Relaxed structures: Fm-3m K2SiF6(110) on R-3m RbNdO2(10-14)

2 cells of K2SiF6(110) on 3 of RbNdO2(10-14), with [001] along [20-2-1]; the film is strained by −1.9% and −2.5% in the plane and +2.1% along its normal. The learned potential PET-MAD placed the film on the substrate, for up to three pairs of terminations. DFT then relaxed up to 6 Å on each side of the interface, with the rest of the substrate held and the rest of the film rigid, and the same atoms of each slab alone.

The interface (84 F, 28 K, 21 Nd, 42 O, 21 Rb and 14 Si atoms), relaxed in r2SCAN+rVV10:
210
Lattice="0 7.7528 0 -10.9017 0 0 0 0 51.84" pbc="T T F"
Rb -10.897 5.156 6.647
Rb -7.263 5.156 6.647
Rb -3.629 5.156 6.647
O -9.087 7.481 6.874
O -5.453 7.481 6.874
O -1.819 7.481 6.874
Nd -7.27 1.206 6.997
Nd -3.636 1.206 6.997
Nd -0.003 1.206 6.997
O -9.086 2.878 7.19
O -5.452 2.878 7.19
O -1.818 2.878 7.19
O -10.9 1.465 9.346
O -7.267 1.465 9.346
O -3.633 1.465 9.346
Nd -9.088 3.103 9.575
Nd -5.454 3.103 9.575
Nd -1.82 3.103 9.575
Rb -9.081 6.901 9.629
Rb -5.447 6.901 9.629
Rb -1.813 6.901 9.629
O -7.268 4.665 9.855
O -3.634 4.665 9.855
O 0 4.665 9.855
O -9.085 3.244 12.097
O -5.451 3.244 12.097
O -1.817 3.244 12.097
Rb -7.268 0.94 12.332
Rb -3.634 0.94 12.332
Rb 0 0.94 12.332
Nd -7.268 4.816 12.332
Nd -3.634 4.816 12.332
Nd 0 4.816 12.332
O -9.085 6.388 12.568
O -5.451 6.388 12.568
O -1.817 6.388 12.568
O -7.268 4.948 14.743
O -3.634 4.948 14.743
O 0 4.948 14.743
Rb -9.085 2.643 14.979
Rb -5.451 2.643 14.979
Rb -1.817 2.643 14.979
Nd -9.085 6.519 14.979
Nd -5.451 6.519 14.979
Nd -1.817 6.519 14.979
O -7.268 0.338 15.215
O -3.634 0.338 15.215
O 0 0.338 15.215
O -9.085 6.651 17.389
O -5.451 6.651 17.389
O -1.817 6.651 17.389
Nd -7.268 0.47 17.625
Nd -3.634 0.47 17.625
Nd 0 0.47 17.625
Rb -7.268 4.346 17.625
Rb -3.634 4.346 17.625
Rb 0 4.346 17.625
O -9.085 2.042 17.861
O -5.451 2.042 17.861
O -1.817 2.042 17.861
O -7.272 0.591 20.047
O -3.632 0.592 20.046
O -0.002 0.584 20.047
Rb -5.453 6.048 20.205
Nd -9.098 2.144 20.302
Nd -5.453 2.149 20.255
Nd -1.806 2.146 20.299
Rb -9.102 6.076 20.326
Rb -1.803 6.071 20.321
O -7.289 3.751 20.495
O -3.618 3.75 20.5
O -0.001 3.767 20.629
O -9.068 2.27 22.645
O -5.456 2.287 22.587
O -1.837 2.268 22.641
Nd -7.246 3.914 22.796
Nd -3.661 3.907 22.8
Rb -3.69 0.028 22.946
O -5.451 5.408 22.894
Rb -7.21 0.036 22.968
Nd -0.007 3.884 22.956
Rb -0.009 0.032 23.171
O -1.856 5.387 23.23
O -9.055 5.384 23.255
F -6.739 3.343 25.27
F -4.264 3.351 25.276
F -9.784 3.248 25.372
F -1.266 3.254 25.386
K -8.344 5.369 26.064
K -2.681 5.381 26.09
F -5.508 1.678 26.449
Si -5.504 3.375 26.429
F -5.51 5.046 26.431
F -0.063 4.977 26.546
K -8.23 1.463 26.571
K -2.799 1.461 26.586
F -0.069 1.579 26.602
Si -0.069 3.282 26.566
F -6.705 3.366 27.63
F -4.316 3.37 27.643
F -9.761 3.301 27.75
F -1.265 3.304 27.766
F -7.047 7.196 28.04
F -3.986 7.196 28.047
F -9.433 7.188 28.055
F -1.6 7.188 28.061
F -8.238 1.122 29.273
F -2.797 1.118 29.279
K -5.519 1.447 29.292
K -5.52 5.202 29.258
K -0.064 5.209 29.308
F -8.234 5.495 29.259
F -2.801 5.491 29.263
Si -8.233 7.174 29.257
Si -2.8 7.171 29.264
K -0.066 1.399 29.357
F -9.429 7.182 30.465
F -7.03 7.186 30.453
F -4.005 7.184 30.457
F -1.605 7.179 30.472
F -9.788 3.314 30.962
F -6.707 3.315 30.965
F -4.338 3.314 30.962
F -1.256 3.315 30.965
K -8.246 1.342 32.172
K -2.795 1.342 32.172
F -5.521 1.617 32.172
F -0.07 1.617 32.172
Si -5.521 3.314 32.172
Si -0.07 3.314 32.172
F -5.521 5.012 32.172
F -0.07 5.012 32.172
K -8.246 5.287 32.172
K -2.795 5.287 32.172
F -9.785 3.315 33.379
F -6.703 3.315 33.384
F -4.334 3.315 33.379
F -1.252 3.315 33.384
F -9.432 7.191 33.817
F -7.063 7.19 33.814
F -3.981 7.191 33.817
F -1.612 7.19 33.814
F -8.246 1.136 35.024
F -2.795 1.136 35.024
K -5.521 1.41 35.025
K -0.07 1.41 35.025
K -5.521 5.218 35.025
K -0.07 5.218 35.025
F -8.247 5.493 35.025
F -2.796 5.493 35.025
Si -8.246 7.191 35.025
Si -2.795 7.191 35.025
F -9.428 7.191 36.236
F -7.06 7.191 36.231
F -3.977 7.191 36.236
F -1.609 7.191 36.231
F -9.788 3.314 36.667
F -6.707 3.315 36.67
F -4.338 3.314 36.667
F -1.256 3.315 36.67
K -8.246 1.342 37.878
K -2.795 1.342 37.878
F -5.521 1.617 37.877
F -0.07 1.617 37.877
Si -5.521 3.314 37.877
Si -0.07 3.314 37.877
F -5.521 5.012 37.877
F -0.07 5.012 37.877
K -8.246 5.287 37.877
K -2.795 5.287 37.877
F -9.785 3.315 39.084
F -6.703 3.315 39.089
F -4.334 3.315 39.084
F -1.252 3.315 39.089
F -9.446 7.192 39.607
F -7.052 7.19 39.605
F -3.995 7.192 39.607
F -1.601 7.19 39.605
F -8.248 1.129 40.8
F -2.797 1.129 40.8
K -5.523 1.445 40.776
K -0.072 1.445 40.776
K -5.522 5.183 40.776
K -0.071 5.183 40.776
F -8.248 5.502 40.805
F -2.797 5.502 40.805
Si -8.247 7.192 40.799
Si -2.796 7.192 40.799
F -9.436 7.195 42.014
F -7.059 7.193 42.012
F -3.985 7.195 42.014
F -1.609 7.193 42.012
F -9.788 3.315 42.442
F -6.709 3.315 42.443
F -4.337 3.315 42.442
F -1.259 3.315 42.443
K -8.247 1.418 43.613
K -2.796 1.418 43.613
F -5.522 1.618 43.639
F -0.071 1.618 43.639
F -5.524 5.017 43.632
F -0.073 5.017 43.632
K -8.248 5.216 43.604
K -2.797 5.216 43.604
Si -5.523 3.317 43.687
Si -0.072 3.317 43.687
F -9.754 3.321 44.825
F -6.744 3.32 44.826
F -4.303 3.321 44.825
F -1.293 3.32 44.826

The strained slab of Fm-3m K2SiF6(110) alone (84 F, 28 K and 14 Si atoms), relaxed in r2SCAN+rVV10:
126
Lattice="0 7.7528 0 -10.9017 0 0 0 0 33.6" pbc="T T F"
F -9.77 3.351 7.026
F -6.762 3.351 7.025
F -4.319 3.351 7.025
F -1.311 3.351 7.026
K -8.265 1.458 8.224
K -2.815 1.458 8.224
F -5.54 1.651 8.217
F -0.089 1.651 8.218
Si -5.54 3.349 8.16
Si -0.09 3.349 8.161
F -5.541 5.048 8.221
F -0.09 5.048 8.222
K -8.266 5.24 8.225
K -2.815 5.24 8.226
F -9.802 3.348 9.408
F -6.73 3.349 9.408
F -4.351 3.348 9.408
F -1.279 3.348 9.409
F -9.456 7.226 9.825
F -7.074 7.225 9.825
F -4.005 7.226 9.825
F -1.624 7.225 9.825
F -8.264 1.163 11.037
F -2.813 1.163 11.037
K -5.539 1.477 11.046
K -0.088 1.477 11.046
K -5.539 5.218 11.047
K -0.088 5.218 11.047
F -8.265 5.534 11.034
F -2.814 5.534 11.034
Si -8.265 7.225 11.036
Si -2.814 7.225 11.037
F -9.461 7.224 12.233
F -7.068 7.224 12.233
F -4.011 7.224 12.234
F -1.617 7.224 12.233
F -9.804 3.346 12.737
F -6.722 3.347 12.74
F -4.353 3.346 12.737
F -1.272 3.347 12.74
K -8.262 1.374 13.948
K -2.811 1.374 13.948
F -5.537 1.649 13.947
F -0.086 1.649 13.947
Si -5.536 3.347 13.947
Si -0.085 3.347 13.947
F -5.536 5.044 13.947
F -0.085 5.044 13.947
K -8.262 5.319 13.948
K -2.811 5.319 13.948
F -9.801 3.347 15.154
F -6.718 3.347 15.159
F -4.35 3.347 15.154
F -1.267 3.347 15.159
F -9.448 7.224 15.593
F -7.079 7.222 15.59
F -3.997 7.224 15.593
F -1.628 7.222 15.59
F -8.261 1.168 16.8
F -2.811 1.168 16.8
K -5.536 1.442 16.8
K -0.086 1.442 16.8
K -5.536 5.251 16.8
K -0.086 5.251 16.8
F -8.262 5.526 16.8
F -2.811 5.526 16.8
Si -8.262 7.223 16.8
Si -2.811 7.223 16.8
F -9.444 7.223 18.012
F -7.075 7.224 18.006
F -3.993 7.223 18.012
F -1.625 7.224 18.006
F -9.804 3.346 18.442
F -6.722 3.347 18.445
F -4.353 3.346 18.442
F -1.272 3.347 18.445
K -8.262 1.374 19.653
K -2.811 1.374 19.653
F -5.537 1.649 19.653
F -0.086 1.649 19.653
Si -5.536 3.347 19.653
Si -0.085 3.347 19.653
F -5.536 5.044 19.652
F -0.085 5.044 19.652
K -8.262 5.319 19.653
K -2.811 5.319 19.653
F -9.801 3.347 20.859
F -6.718 3.347 20.864
F -4.35 3.347 20.859
F -1.267 3.347 20.864
F -9.461 7.225 21.382
F -7.067 7.223 21.381
F -4.011 7.225 21.382
F -1.616 7.223 21.381
F -8.264 1.162 22.576
F -2.813 1.162 22.576
K -5.538 1.477 22.551
K -0.087 1.477 22.551
K -5.538 5.215 22.552
K -0.087 5.215 22.552
F -8.264 5.534 22.58
F -2.813 5.534 22.58
Si -8.263 7.225 22.574
Si -2.812 7.225 22.574
F -9.451 7.227 23.789
F -7.075 7.225 23.788
F -4 7.227 23.789
F -1.624 7.225 23.788
F -9.804 3.347 24.217
F -6.725 3.348 24.218
F -4.353 3.347 24.217
F -1.274 3.348 24.218
K -8.263 1.45 25.389
K -2.812 1.45 25.389
F -5.538 1.651 25.414
F -0.087 1.651 25.414
F -5.54 5.049 25.408
F -0.089 5.049 25.408
K -8.264 5.248 25.38
K -2.813 5.248 25.38
Si -5.539 3.35 25.463
Si -0.088 3.35 25.463
F -9.769 3.353 26.601
F -6.759 3.353 26.601
F -4.318 3.353 26.601
F -1.308 3.353 26.601
